Relaxed structures from a DFT study of the reaction BH2* + H* → BH* + H2(g) (elimination from an adsorbed fragment; the group's H leaves with the other site's H) at two neighbouring rebonded atoms at a step's foot (Si-BH2 and Si-H) on otherwise H-covered Si(001)-2×1 with rebonded SB steps

They can include metastable forms and reference structures, such as a clean host or a free molecule. Learned potentials proposed many of the starting structures, and made any amorphous part.

A slab (BH93Si204), relaxed in r2SCAN+rVV10 with the first 128 atoms held:
298
Lattice="15.3748 0 0 0 30.7495 0 0 0 22.5" pbc="T T F"
H 1.922 0.789 6
H 5.766 0.789 6
H 9.609 0.789 6
H 13.453 0.789 6
H 1.922 3.055 6
H 5.766 3.055 6
H 9.609 3.055 6
H 13.453 3.055 6
H 1.922 4.633 6
H 5.766 4.633 6
H 9.609 4.633 6
H 13.453 4.633 6
H 1.922 6.899 6
H 5.766 6.899 6
H 9.609 6.899 6
H 13.453 6.899 6
H 1.922 8.476 6
H 5.766 8.476 6
H 9.609 8.476 6
H 13.453 8.476 6
H 1.922 10.742 6
H 5.766 10.742 6
H 9.609 10.742 6
H 13.453 10.742 6
H 1.922 12.32 6
H 5.766 12.32 6
H 9.609 12.32 6
H 13.453 12.32 6
H 1.922 14.586 6
H 5.766 14.586 6
H 9.609 14.586 6
H 13.453 14.586 6
H 1.922 16.164 6
H 5.766 16.164 6
H 9.609 16.164 6
H 13.453 16.164 6
H 1.922 18.43 6
H 5.766 18.43 6
H 9.609 18.43 6
H 13.453 18.43 6
H 1.922 20.007 6
H 5.766 20.007 6
H 9.609 20.007 6
H 13.453 20.007 6
H 1.922 22.273 6
H 5.766 22.273 6
H 9.609 22.273 6
H 13.453 22.273 6
H 1.922 23.851 6
H 5.766 23.851 6
H 9.609 23.851 6
H 13.453 23.851 6
H 1.922 26.117 6
H 5.766 26.117 6
H 9.609 26.117 6
H 13.453 26.117 6
H 1.922 27.695 6
H 5.766 27.695 6
H 9.609 27.695 6
H 13.453 27.695 6
H 1.922 29.961 6
H 5.766 29.961 6
H 9.609 29.961 6
H 13.453 29.961 6
Si 1.922 1.922 6.968
Si 5.766 1.922 6.968
Si 9.609 1.922 6.968
Si 13.453 1.922 6.968
Si 1.922 5.766 6.968
Si 5.766 5.766 6.968
Si 9.609 5.766 6.968
Si 13.453 5.766 6.968
Si 1.922 9.609 6.968
Si 5.766 9.609 6.968
Si 9.609 9.609 6.968
Si 13.453 9.609 6.968
Si 1.922 13.453 6.968
Si 5.766 13.453 6.968
Si 9.609 13.453 6.968
Si 13.453 13.453 6.968
Si 1.922 17.297 6.968
Si 5.766 17.297 6.968
Si 9.609 17.297 6.968
Si 13.453 17.297 6.968
Si 1.922 21.14 6.968
Si 5.766 21.14 6.968
Si 9.609 21.14 6.968
Si 13.453 21.14 6.968
Si 1.922 24.984 6.968
Si 5.766 24.984 6.968
Si 9.609 24.984 6.968
Si 13.453 24.984 6.968
Si 1.922 28.828 6.968
Si 5.766 28.828 6.968
Si 9.609 28.828 6.968
Si 13.453 28.828 6.968
Si 0 1.922 8.327
Si 3.844 1.922 8.327
Si 7.687 1.922 8.327
Si 11.531 1.922 8.327
Si 0 5.766 8.327
Si 3.844 5.766 8.327
Si 7.687 5.766 8.327
Si 11.531 5.766 8.327
Si 0 9.609 8.327
Si 3.844 9.609 8.327
Si 7.687 9.609 8.327
Si 11.531 9.609 8.327
Si 0 13.453 8.327
Si 3.844 13.453 8.327
Si 7.687 13.453 8.327
Si 11.531 13.453 8.327
Si 0 17.297 8.327
Si 3.844 17.297 8.327
Si 7.687 17.297 8.327
Si 11.531 17.297 8.327
Si 0 21.14 8.327
Si 3.844 21.14 8.327
Si 7.687 21.14 8.327
Si 11.531 21.14 8.327
Si 0 24.984 8.327
Si 3.844 24.984 8.327
Si 7.687 24.984 8.327
Si 11.531 24.984 8.327
Si 0 28.828 8.327
Si 3.844 28.828 8.327
Si 7.687 28.828 8.327
Si 11.531 28.828 8.327
Si 0 3.844 9.63
Si 3.844 3.844 9.63
Si 7.688 3.844 9.63
Si 11.531 3.844 9.63
Si 3.863 11.526 9.616
Si 7.667 11.527 9.614
Si 11.551 11.526 9.616
Si 15.355 11.526 9.616
Si 3.863 26.91 9.615
Si 7.668 26.911 9.615
Si 11.551 26.911 9.615
Si 15.355 26.91 9.615
Si 3.868 15.381 9.668
Si 7.662 15.381 9.669
Si 11.556 15.381 9.669
Si 15.35 15.38 9.669
Si 3.877 19.218 9.711
Si 7.655 19.218 9.711
Si 11.564 19.218 9.711
Si 15.342 19.218 9.711
Si 3.869 23.056 9.669
Si 7.662 23.057 9.669
Si 11.556 23.056 9.669
Si 15.35 23.056 9.669
Si 3.845 7.718 9.795
Si 7.685 7.716 9.792
Si 11.533 7.718 9.795
Si 15.373 7.718 9.794
Si 3.845 30.719 9.794
Si 7.685 30.719 9.794
Si 11.533 30.719 9.794
Si 15.373 30.719 9.795
Si 1.922 3.843 10.944
Si 5.766 3.844 10.945
Si 9.609 3.844 10.945
Si 13.453 3.844 10.944
Si 1.922 11.497 10.869
Si 9.607 11.502 10.868
Si 1.922 26.94 10.869
Si 9.609 26.94 10.869
Si 5.768 11.585 10.957
Si 13.453 11.579 10.959
Si 1.922 15.38 10.953
Si 9.61 15.382 10.952
Si 1.922 19.218 11.006
Si 9.609 19.219 11.006
Si 1.922 23.056 10.953
Si 9.609 23.056 10.953
Si 5.766 26.857 10.958
Si 13.453 26.857 10.958
Si 5.765 15.429 11.072
Si 13.453 15.427 11.073
Si 5.765 23.009 11.073
Si 13.453 23.009 11.073
Si 1.921 7.757 11.234
Si 5.768 7.774 11.244
Si 9.607 7.755 11.233
Si 13.453 7.777 11.245
Si 5.766 19.219 11.174
Si 13.453 19.218 11.174
Si 1.922 30.679 11.234
Si 5.765 30.659 11.245
Si 9.609 30.679 11.234
Si 13.453 30.659 11.245
Si 1.922 13.393 12.161
Si 9.608 13.397 12.162
Si 1.922 25.043 12.161
Si 9.609 25.044 12.161
Si 5.768 13.474 12.339
Si 13.452 13.47 12.339
Si 1.922 17.268 12.304
Si 9.609 17.27 12.304
Si 1.922 21.167 12.304
Si 9.609 21.168 12.304
Si 5.766 24.967 12.338
Si 13.453 24.966 12.338
Si 1.922 2.01 12.428
Si 5.765 2.003 12.426
Si 9.609 2.009 12.428
Si 13.453 2.003 12.426
Si 1.922 5.677 12.428
Si 5.766 5.683 12.428
Si 9.608 5.677 12.431
Si 13.453 5.684 12.426
Si 1.922 9.848 12.525
Si 9.602 9.848 12.515
Si 5.771 9.878 12.549
Si 1.922 28.588 12.525
Si 9.609 28.588 12.525
Si 13.452 9.879 12.56
Si 5.766 17.273 12.556
Si 13.453 17.272 12.556
Si 5.766 21.165 12.556
Si 13.453 21.164 12.556
Si 5.766 28.557 12.559
Si 13.453 28.557 12.559
Si 3.845 2.638 13.642
Si 7.686 2.637 13.641
Si 11.533 2.638 13.642
Si 15.373 2.638 13.641
Si 3.845 5.049 13.642
Si 7.686 5.047 13.645
Si 11.533 5.049 13.642
Si 15.373 5.049 13.641
Si 0.063 13.133 13.567
Si 3.783 13.132 13.566
Si 7.75 13.133 13.569
Si 11.467 13.133 13.567
Si 0.063 25.303 13.567
Si 3.781 25.303 13.567
Si 7.75 25.304 13.567
Si 11.469 25.303 13.567
Si 0.024 10.635 13.737
Si 3.825 10.631 13.732
Si 11.502 10.632 13.731
Si 0.024 27.802 13.736
Si 3.82 27.802 13.736
Si 7.711 27.802 13.736
Si 11.507 27.802 13.736
Si 7.713 10.643 13.771
Si 0.116 17.18 13.804
Si 3.729 17.18 13.804
Si 7.804 17.181 13.804
Si 11.415 17.18 13.804
Si 0.116 21.256 13.804
Si 3.728 21.256 13.804
Si 7.803 21.256 13.804
Si 11.415 21.256 13.804
Si 0.713 15.067 14.9
Si 3.133 15.066 14.9
Si 8.397 15.068 14.899
Si 10.818 15.067 14.901
Si 0.712 23.37 14.9
Si 3.132 23.37 14.9
Si 8.399 23.37 14.9
Si 10.82 23.37 14.9
H -0.001 2.112 15.039
H 3.845 2.111 15.039
H 7.687 2.109 15.038
H 11.532 2.111 15.039
H -0.001 5.575 15.039
H 3.844 5.575 15.04
H 7.686 5.568 15.044
H 11.532 5.574 15.04
Si 0.715 19.218 14.98
Si 3.13 19.218 14.98
Si 8.402 19.219 14.98
Si 10.817 19.218 14.981
H 0.04 10.143 15.147
H 3.813 10.139 15.142
H 11.48 10.139 15.141
H 0.04 28.293 15.146
H 3.804 28.293 15.145
H 7.727 28.293 15.145
H 11.492 28.293 15.145
H 7.703 8.542 15.546
B 7.711 9.738 15.538
H 0.228 15.067 16.313
H 3.618 15.066 16.313
H 7.914 15.07 16.313
H 11.304 15.067 16.313
H 0.227 23.37 16.313
H 3.618 23.369 16.313
H 7.914 23.37 16.313
H 11.305 23.369 16.313
H 0.221 19.218 16.39
H 3.623 19.218 16.39
H 7.909 19.219 16.39
H 11.311 19.218 16.39
H 7.714 10.317 16.581

A slab (BH91Si204), relaxed in r2SCAN+rVV10 with the first 128 atoms held:
296
Lattice="15.3748 0 0 0 30.7495 0 0 0 22.5" pbc="T T F"
H 1.922 0.789 6
H 5.766 0.789 6
H 9.609 0.789 6
H 13.453 0.789 6
H 1.922 3.055 6
H 5.766 3.055 6
H 9.609 3.055 6
H 13.453 3.055 6
H 1.922 4.633 6
H 5.766 4.633 6
H 9.609 4.633 6
H 13.453 4.633 6
H 1.922 6.899 6
H 5.766 6.899 6
H 9.609 6.899 6
H 13.453 6.899 6
H 1.922 8.476 6
H 5.766 8.476 6
H 9.609 8.476 6
H 13.453 8.476 6
H 1.922 10.742 6
H 5.766 10.742 6
H 9.609 10.742 6
H 13.453 10.742 6
H 1.922 12.32 6
H 5.766 12.32 6
H 9.609 12.32 6
H 13.453 12.32 6
H 1.922 14.586 6
H 5.766 14.586 6
H 9.609 14.586 6
H 13.453 14.586 6
H 1.922 16.164 6
H 5.766 16.164 6
H 9.609 16.164 6
H 13.453 16.164 6
H 1.922 18.43 6
H 5.766 18.43 6
H 9.609 18.43 6
H 13.453 18.43 6
H 1.922 20.007 6
H 5.766 20.007 6
H 9.609 20.007 6
H 13.453 20.007 6
H 1.922 22.273 6
H 5.766 22.273 6
H 9.609 22.273 6
H 13.453 22.273 6
H 1.922 23.851 6
H 5.766 23.851 6
H 9.609 23.851 6
H 13.453 23.851 6
H 1.922 26.117 6
H 5.766 26.117 6
H 9.609 26.117 6
H 13.453 26.117 6
H 1.922 27.695 6
H 5.766 27.695 6
H 9.609 27.695 6
H 13.453 27.695 6
H 1.922 29.961 6
H 5.766 29.961 6
H 9.609 29.961 6
H 13.453 29.961 6
Si 1.922 1.922 6.968
Si 5.766 1.922 6.968
Si 9.609 1.922 6.968
Si 13.453 1.922 6.968
Si 1.922 5.766 6.968
Si 5.766 5.766 6.968
Si 9.609 5.766 6.968
Si 13.453 5.766 6.968
Si 1.922 9.609 6.968
Si 5.766 9.609 6.968
Si 9.609 9.609 6.968
Si 13.453 9.609 6.968
Si 1.922 13.453 6.968
Si 5.766 13.453 6.968
Si 9.609 13.453 6.968
Si 13.453 13.453 6.968
Si 1.922 17.297 6.968
Si 5.766 17.297 6.968
Si 9.609 17.297 6.968
Si 13.453 17.297 6.968
Si 1.922 21.14 6.968
Si 5.766 21.14 6.968
Si 9.609 21.14 6.968
Si 13.453 21.14 6.968
Si 1.922 24.984 6.968
Si 5.766 24.984 6.968
Si 9.609 24.984 6.968
Si 13.453 24.984 6.968
Si 1.922 28.828 6.968
Si 5.766 28.828 6.968
Si 9.609 28.828 6.968
Si 13.453 28.828 6.968
Si 0 1.922 8.327
Si 3.844 1.922 8.327
Si 7.687 1.922 8.327
Si 11.531 1.922 8.327
Si 0 5.766 8.327
Si 3.844 5.766 8.327
Si 7.687 5.766 8.327
Si 11.531 5.766 8.327
Si 0 9.609 8.327
Si 3.844 9.609 8.327
Si 7.687 9.609 8.327
Si 11.531 9.609 8.327
Si 0 13.453 8.327
Si 3.844 13.453 8.327
Si 7.687 13.453 8.327
Si 11.531 13.453 8.327
Si 0 17.297 8.327
Si 3.844 17.297 8.327
Si 7.687 17.297 8.327
Si 11.531 17.297 8.327
Si 0 21.14 8.327
Si 3.844 21.14 8.327
Si 7.687 21.14 8.327
Si 11.531 21.14 8.327
Si 0 24.984 8.327
Si 3.844 24.984 8.327
Si 7.687 24.984 8.327
Si 11.531 24.984 8.327
Si 0 28.828 8.327
Si 3.844 28.828 8.327
Si 7.687 28.828 8.327
Si 11.531 28.828 8.327
Si 3.84 3.842 9.629
Si 7.689 3.841 9.629
Si 11.534 3.842 9.627
Si 15.373 3.844 9.629
Si 3.865 11.528 9.635
Si 7.683 11.525 9.623
Si 15.332 11.529 9.619
Si 3.864 26.911 9.615
Si 7.669 26.911 9.615
Si 11.553 26.911 9.614
Si 15.358 26.911 9.615
Si 11.522 11.525 9.655
Si 3.869 15.381 9.674
Si 7.668 15.381 9.673
Si 11.554 15.381 9.676
Si 15.345 15.38 9.672
Si 3.879 19.222 9.71
Si 7.659 19.222 9.709
Si 11.574 19.224 9.704
Si 15.348 19.221 9.708
Si 3.87 23.058 9.668
Si 7.664 23.058 9.667
Si 11.561 23.059 9.665
Si 15.354 23.058 9.667
Si 3.81 7.7 9.761
Si 7.694 7.708 9.776
Si 11.564 7.699 9.766
Si 15.36 7.718 9.798
Si -0.001 30.719 9.793
Si 3.846 30.72 9.794
Si 7.686 30.719 9.794
Si 11.534 30.72 9.793
Si 1.919 3.841 10.944
Si 5.763 3.824 10.938
Si 9.613 3.827 10.939
Si 13.453 3.848 10.946
Si 1.907 11.497 10.867
Si 9.615 23.071 10.943
Si 1.924 26.941 10.869
Si 9.612 26.948 10.865
Si 9.563 11.502 10.97
Si 5.805 11.598 10.983
Si 13.434 11.578 10.984
Si 1.919 15.379 10.955
Si 9.608 15.382 10.97
Si 1.926 19.22 11.006
Si 9.621 19.24 10.992
Si 1.925 23.058 10.953
Si 5.766 26.861 10.956
Si 13.456 26.863 10.956
Si 5.771 15.438 11.08
Si 13.45 15.423 11.085
Si 5.767 23.018 11.07
Si 13.459 23.018 11.068
Si 5.729 7.696 11.159
Si 9.648 7.701 11.17
Si 1.91 7.754 11.231
Si 5.767 19.231 11.17
Si 13.462 19.23 11.167
Si 1.921 30.679 11.233
Si 5.765 30.657 11.244
Si 9.611 30.68 11.232
Si 13.455 30.662 11.243
Si 13.45 7.804 11.262
Si 1.906 13.39 12.164
Si 9.616 13.423 12.242
Si 1.925 25.045 12.161
Si 9.614 25.054 12.158
Si 1.928 17.27 12.304
Si 9.629 17.304 12.294
Si 1.928 21.17 12.304
Si 9.62 21.191 12.295
Si 5.769 24.974 12.339
Si 13.458 24.974 12.335
Si 1.919 2.008 12.428
Si 5.765 1.996 12.429
Si 9.612 2.004 12.43
Si 13.454 2.005 12.424
Si 1.916 5.675 12.427
Si 5.756 5.659 12.415
Si 9.622 5.66 12.411
Si 13.452 5.694 12.421
Si 5.775 13.491 12.38
Si 13.418 13.472 12.365
Si 5.657 9.74 12.451
Si 9.838 9.698 12.52
Si 1.892 9.846 12.521
Si 13.464 17.289 12.545
Si 13.462 21.177 12.549
Si 1.923 28.59 12.524
Si 9.613 28.596 12.52
Si 13.363 9.9 12.599
Si 5.775 17.297 12.563
Si 5.771 21.179 12.556
Si 5.765 28.562 12.556
Si 13.457 28.564 12.557
Si 7.74 10.21 13.353
Si 3.842 2.633 13.642
Si 7.687 2.644 13.637
Si 11.535 2.637 13.642
Si 15.371 2.64 13.641
Si 3.838 5.043 13.64
Si 11.538 5.047 13.64
Si 7.69 5.058 13.623
Si 15.367 5.052 13.641
Si 0.045 13.126 13.569
Si 3.772 13.131 13.566
Si 11.46 13.116 13.646
Si 0.066 25.307 13.567
Si 3.784 25.307 13.567
Si 7.755 25.33 13.563
Si 11.475 25.321 13.562
Si 3.803 10.621 13.721
Si 15.359 10.62 13.733
Si 7.759 13.496 13.703
Si 0.026 27.805 13.736
Si 3.822 27.805 13.736
Si 7.714 27.818 13.731
Si 11.511 27.814 13.732
Si 0.12 17.184 13.801
Si 3.734 17.185 13.806
Si 11.436 17.233 13.797
Si 7.826 17.35 13.797
Si 0.121 21.261 13.802
Si 3.734 21.261 13.804
Si 7.814 21.328 13.794
Si 11.427 21.293 13.794
Si 11.522 10.503 14.085
B 7.786 11.719 14.603
Si 0.704 15.064 14.896
Si 3.125 15.069 14.904
Si 10.865 15.145 14.911
Si 0.715 23.374 14.9
Si 3.135 23.374 14.901
Si 8.409 23.418 14.899
Si 10.829 23.399 14.899
H 3.842 2.108 15.04
H 7.687 2.132 15.04
H 11.535 2.108 15.039
H 15.373 2.114 15.039
H -0.001 5.577 15.038
H 3.851 5.577 15.034
H 7.687 5.591 15.018
H 11.521 5.579 15.035
Si 8.453 15.372 14.967
Si 0.717 19.222 14.979
Si 3.132 19.223 14.982
Si 8.425 19.339 14.983
Si 10.837 19.271 14.977
H 0.041 10.141 15.146
H 3.845 10.1 15.119
H 0.041 28.298 15.145
H 3.806 28.298 15.145
H 7.73 28.31 15.14
H 11.493 28.305 15.141
H 7.856 11.576 15.787
H 0.228 15.075 16.312
H 3.614 15.062 16.315
H 11.362 15.18 16.321
H 0.23 23.372 16.313
H 3.62 23.374 16.315
H 7.918 23.4 16.31
H 11.319 23.393 16.31
H 7.948 15.322 16.372
H 0.224 19.222 16.389
H 3.626 19.223 16.392
H 7.915 19.299 16.386
H 11.339 19.268 16.384

A slab (BH93Si204), relaxed in r2SCAN+rVV10 with the first 128 atoms held:
298
Lattice="15.3748 0 0 0 30.7495 0 0 0 22.5" pbc="T T F"
H 1.922 0.789 6
H 5.766 0.789 6
H 9.609 0.789 6
H 13.453 0.789 6
H 1.922 3.055 6
H 5.766 3.055 6
H 9.609 3.055 6
H 13.453 3.055 6
H 1.922 4.633 6
H 5.766 4.633 6
H 9.609 4.633 6
H 13.453 4.633 6
H 1.922 6.899 6
H 5.766 6.899 6
H 9.609 6.899 6
H 13.453 6.899 6
H 1.922 8.476 6
H 5.766 8.476 6
H 9.609 8.476 6
H 13.453 8.476 6
H 1.922 10.742 6
H 5.766 10.742 6
H 9.609 10.742 6
H 13.453 10.742 6
H 1.922 12.32 6
H 5.766 12.32 6
H 9.609 12.32 6
H 13.453 12.32 6
H 1.922 14.586 6
H 5.766 14.586 6
H 9.609 14.586 6
H 13.453 14.586 6
H 1.922 16.164 6
H 5.766 16.164 6
H 9.609 16.164 6
H 13.453 16.164 6
H 1.922 18.43 6
H 5.766 18.43 6
H 9.609 18.43 6
H 13.453 18.43 6
H 1.922 20.007 6
H 5.766 20.007 6
H 9.609 20.007 6
H 13.453 20.007 6
H 1.922 22.273 6
H 5.766 22.273 6
H 9.609 22.273 6
H 13.453 22.273 6
H 1.922 23.851 6
H 5.766 23.851 6
H 9.609 23.851 6
H 13.453 23.851 6
H 1.922 26.117 6
H 5.766 26.117 6
H 9.609 26.117 6
H 13.453 26.117 6
H 1.922 27.695 6
H 5.766 27.695 6
H 9.609 27.695 6
H 13.453 27.695 6
H 1.922 29.961 6
H 5.766 29.961 6
H 9.609 29.961 6
H 13.453 29.961 6
Si 1.922 1.922 6.968
Si 5.766 1.922 6.968
Si 9.609 1.922 6.968
Si 13.453 1.922 6.968
Si 1.922 5.766 6.968
Si 5.766 5.766 6.968
Si 9.609 5.766 6.968
Si 13.453 5.766 6.968
Si 1.922 9.609 6.968
Si 5.766 9.609 6.968
Si 9.609 9.609 6.968
Si 13.453 9.609 6.968
Si 1.922 13.453 6.968
Si 5.766 13.453 6.968
Si 9.609 13.453 6.968
Si 13.453 13.453 6.968
Si 1.922 17.297 6.968
Si 5.766 17.297 6.968
Si 9.609 17.297 6.968
Si 13.453 17.297 6.968
Si 1.922 21.14 6.968
Si 5.766 21.14 6.968
Si 9.609 21.14 6.968
Si 13.453 21.14 6.968
Si 1.922 24.984 6.968
Si 5.766 24.984 6.968
Si 9.609 24.984 6.968
Si 13.453 24.984 6.968
Si 1.922 28.828 6.968
Si 5.766 28.828 6.968
Si 9.609 28.828 6.968
Si 13.453 28.828 6.968
Si 0 1.922 8.327
Si 3.844 1.922 8.327
Si 7.687 1.922 8.327
Si 11.531 1.922 8.327
Si 0 5.766 8.327
Si 3.844 5.766 8.327
Si 7.687 5.766 8.327
Si 11.531 5.766 8.327
Si 0 9.609 8.327
Si 3.844 9.609 8.327
Si 7.687 9.609 8.327
Si 11.531 9.609 8.327
Si 0 13.453 8.327
Si 3.844 13.453 8.327
Si 7.687 13.453 8.327
Si 11.531 13.453 8.327
Si 0 17.297 8.327
Si 3.844 17.297 8.327
Si 7.687 17.297 8.327
Si 11.531 17.297 8.327
Si 0 21.14 8.327
Si 3.844 21.14 8.327
Si 7.687 21.14 8.327
Si 11.531 21.14 8.327
Si 0 24.984 8.327
Si 3.844 24.984 8.327
Si 7.687 24.984 8.327
Si 11.531 24.984 8.327
Si 0 28.828 8.327
Si 3.844 28.828 8.327
Si 7.687 28.828 8.327
Si 11.531 28.828 8.327
Si 0 3.843 9.629
Si 3.842 3.842 9.629
Si 7.687 3.842 9.629
Si 11.532 3.843 9.629
Si 3.885 11.528 9.637
Si 7.665 11.527 9.618
Si 11.518 11.53 9.641
Si 15.348 11.527 9.617
Si 3.864 26.911 9.615
Si 7.669 26.911 9.615
Si 11.553 26.911 9.614
Si 15.358 26.911 9.615
Si 3.871 15.382 9.673
Si 7.662 15.38 9.676
Si 11.548 15.379 9.678
Si 15.348 15.38 9.672
Si 3.879 19.221 9.709
Si 7.658 19.221 9.709
Si 11.573 19.224 9.704
Si 15.349 19.221 9.708
Si 3.87 23.058 9.668
Si 7.664 23.058 9.667
Si 11.561 23.059 9.665
Si 15.354 23.058 9.667
Si 3.823 7.702 9.768
Si 7.683 7.709 9.785
Si 11.55 7.705 9.772
Si 15.369 7.716 9.793
Si -0.001 30.719 9.793
Si 3.846 30.719 9.794
Si 7.685 30.719 9.794
Si 11.534 30.72 9.793
Si 1.921 3.841 10.944
Si 5.764 3.829 10.942
Si 9.61 3.832 10.942
Si 13.453 3.843 10.944
Si 1.922 11.496 10.864
Si 9.566 11.502 10.923
Si 9.614 23.07 10.945
Si 1.924 26.941 10.869
Si 9.611 26.947 10.865
Si 5.8 11.567 11.003
Si 13.44 11.586 10.961
Si 1.923 15.379 10.956
Si 9.602 15.383 10.977
Si 1.927 19.219 11.007
Si 9.62 19.239 10.992
Si 1.925 23.058 10.953
Si 5.767 26.86 10.956
Si 13.456 26.862 10.956
Si 5.766 15.426 11.085
Si 13.449 15.432 11.079
Si 5.767 23.016 11.071
Si 13.458 23.017 11.069
Si 5.728 7.73 11.193
Si 9.638 7.713 11.189
Si 1.915 7.752 11.23
Si 13.452 7.777 11.244
Si 5.767 19.229 11.171
Si 13.462 19.23 11.167
Si 1.922 30.679 11.233
Si 5.765 30.658 11.243
Si 9.61 30.681 11.231
Si 13.454 30.661 11.243
Si 1.92 13.388 12.162
Si 9.588 13.405 12.228
Si 1.925 25.045 12.161
Si 9.613 25.053 12.158
Si 13.442 13.474 12.35
Si 1.93 17.269 12.305
Si 9.625 17.305 12.297
Si 1.928 21.17 12.304
Si 9.619 21.188 12.297
Si 5.769 24.973 12.339
Si 13.458 24.973 12.336
Si 1.92 2.007 12.428
Si 5.764 1.996 12.428
Si 9.609 2.005 12.43
Si 13.453 2.003 12.425
Si 1.92 5.674 12.427
Si 5.758 5.668 12.415
Si 9.613 5.664 12.421
Si 13.452 5.683 12.426
Si 5.775 13.478 12.377
Si 1.908 9.844 12.518
Si 5.721 9.77 12.503
Si 9.634 9.761 12.481
Si 13.467 17.29 12.548
Si 1.924 28.589 12.524
Si 9.612 28.596 12.52
Si 13.445 9.882 12.559
Si 5.772 17.291 12.558
Si 5.771 21.177 12.555
Si 13.462 21.176 12.551
Si 5.765 28.561 12.556
Si 13.457 28.563 12.557
Si 3.843 2.633 13.642
Si 7.685 2.639 13.639
Si 11.533 2.634 13.642
Si 15.372 2.637 13.641
Si 3.843 5.043 13.64
Si 11.533 5.044 13.641
Si 15.372 5.048 13.642
Si 7.683 5.052 13.631
Si 0.059 13.134 13.568
Si 3.776 13.117 13.571
Si 11.464 13.147 13.602
Si 0.066 25.307 13.567
Si 3.785 25.306 13.567
Si 7.754 25.327 13.564
Si 11.474 25.318 13.562
Si 0.016 10.634 13.735
Si 3.817 10.599 13.72
Si 11.495 10.62 13.738
Si 7.726 13.432 13.713
Si 0.026 27.805 13.736
Si 3.822 27.805 13.736
Si 7.714 27.817 13.731
Si 11.51 27.813 13.733
Si 7.669 9.925 13.816
Si 0.123 17.186 13.802
Si 3.735 17.181 13.807
Si 11.436 17.228 13.795
Si 7.82 17.335 13.798
Si 0.122 21.261 13.803
Si 3.734 21.26 13.805
Si 7.813 21.32 13.795
Si 11.427 21.287 13.795
B 8.098 11.701 14.609
H 7.734 8.789 14.786
Si 0.711 15.069 14.899
Si 3.132 15.061 14.901
Si 10.848 15.142 14.917
Si 8.437 15.332 14.937
Si 0.715 23.374 14.901
Si 3.136 23.373 14.901
Si 8.408 23.413 14.899
Si 10.828 23.395 14.9
H 3.841 2.106 15.039
H 7.686 2.119 15.039
H 11.534 2.107 15.039
H 15.373 2.111 15.039
H -0.001 5.574 15.039
H 3.848 5.573 15.036
H 7.683 5.579 15.028
H 11.526 5.573 15.038
Si 0.719 19.223 14.98
Si 3.134 19.221 14.982
Si 8.421 19.326 14.984
Si 10.834 19.265 14.981
H 0.036 10.14 15.143
H 3.807 10.104 15.129
H 11.479 10.117 15.143
H 0.041 28.297 15.145
H 3.806 28.297 15.145
H 7.73 28.308 15.141
H 11.493 28.303 15.142
H 8.805 11.698 15.578
H 0.226 15.072 16.312
H 3.613 15.063 16.315
H 11.356 15.151 16.322
H 7.947 15.288 16.347
H 0.23 23.371 16.314
H 3.62 23.373 16.315
H 7.918 23.397 16.311
H 11.317 23.389 16.311
H 0.224 19.222 16.39
H 3.626 19.222 16.392
H 7.916 19.291 16.389
H 11.337 19.26 16.387
